Relaxed crystal structures

Al2VO4 (P4122), relaxed in r2SCAN+U:
{"group": "P4_122", "cell": {"a": 5.782, "c": 8.01}, "sites": [["V", "4a", 0, 0.2391, 0], ["Al", "4b", 0.5, 0.2448, 0], ["Al", "4c", 0.2607, 0.2607, 0.375], ["O", "8d", 0.2745, 0.0051, 0.0134], ["O", "8d", 0.2695, 0.4885, 0.9882]]}

BeV2O4 (P21/c), relaxed in r2SCAN+U:
{"group": "P2_1/c", "cell": {"a": 4.582, "b": 10.071, "c": 7.291, "beta": 128.37}, "sites": [["Be", "4e", 0.177, 0.0928, 0.7498], ["V", "2a", 0, 0, 0], ["V", "2d", 0.5, 0, 0.5], ["V", "4e", 0.2627, 0.7287, 0.2489], ["O", "4e", 0.0192, 0.5568, 0.2466], ["O", "4e", 0.2057, 0.6686, 0.9693], ["O", "4e", 0.2372, 0.1628, 0.9791], ["O", "4e", 0.4829, 0.5914, 0.7517]]}

Al3VO6 (Pc), relaxed in r2SCAN+U:
{"group": "Pc", "cell": {"a": 5.213, "b": 4.852, "c": 7.1, "beta": 95.56}, "sites": [["V", "2a", 0.704, -0.0014, 0.148], ["Al", "2a", 0.2027, 0.5019, 0.6509], ["Al", "2a", 0.2911, -0.0006, 0.3561], ["Al", "2a", 0.7963, 0.5019, 0.8527], ["O", "2a", 0.4958, 0.3111, 0.258], ["O", "2a", 0.6405, 0.8342, 0.3993], ["O", "2a", 0.3326, 0.8456, 0.0981], ["O", "2a", 0.0094, 0.7991, 0.7618], ["O", "2a", 0.1488, 0.3399, 0.907], ["O", "2a", 0.8499, 0.3681, 0.5985]]}

Al3VO6 (R32), relaxed in r2SCAN+U:
{"group": "R32", "cell": {"a": 4.845, "c": 26.371}, "sites": [["V", "6c", 0, 0, 0.0525], ["Al", "6c", 0, 0, 0.1986], ["Al", "6c", 0, 0, 0.3001], ["Al", "6c", 0, 0, 0.4499], ["O", "9d", 0.6811, 0, 0], ["O", "18f", 0.2887, -0.0181, 0.2485], ["O", "9e", 0.6929, 0, 0.5]]}

Al3VO6 (R-3), relaxed in r2SCAN+U:
{"group": "R-3", "cell": {"a": 4.847, "c": 26.38}, "sites": [["V", "6c", 0, 0, 0.0732], ["Al", "6c", 0, 0, 0.1761], ["Al", "6c", 0, 0, 0.3247], ["Al", "6c", 0, 0, 0.4264], ["O", "18f", 0.3117, -0.0015, 0.1262], ["O", "18f", 0.6928, -0.0179, 0.3744]]}

Al3VO6 (P-1), relaxed in r2SCAN+U:
{"group": "P-1", "cell": {"a": 5.214, "b": 4.819, "c": 7.152, "alpha": 89.66, "beta": 96, "gamma": 90.31}, "sites": [["V", "2i", 0.9546, 0.7465, 0.8991], ["Al", "2i", 0.4552, 0.2501, 0.3997], ["Al", "2i", 0.5483, 0.7521, 0.1094], ["Al", "2i", 0.0465, 0.2482, 0.5957], ["O", "2i", 0.7353, 0.0578, -0.0032], ["O", "2i", 0.8947, 0.6113, 0.1642], ["O", "2i", 0.5903, 0.5918, 0.8436], ["O", "2i", 0.2503, 0.5548, 0.4994], ["O", "2i", 0.406, 0.093, 0.6519], ["O", "2i", 0.1017, 0.0931, 0.3571]]}

Al3VO6 (P-1), relaxed in r2SCAN+U:
{"group": "P-1", "cell": {"a": 5.202, "b": 4.813, "c": 8.406, "alpha": 90.01, "beta": 105.09, "gamma": 117.49}, "sites": [["V", "2i", 0.4444, 0.2186, 0.0746], ["Al", "2i", 0.4424, 0.7209, 0.572], ["Al", "2i", 0.0585, 0.5252, 0.1824], ["Al", "2i", 0.0488, 0.0275, 0.6696], ["O", "2i", 0.7715, 0.0778, 0.1382], ["O", "2i", 0.762, 0.5237, 0.9728], ["O", "2i", 0.758, 0.5344, 0.2861], ["O", "2i", 0.7443, 0.5689, 0.6228], ["O", "2i", 0.7495, 0.0284, 0.471], ["O", "2i", 0.7509, 0.0388, 0.7688]]}
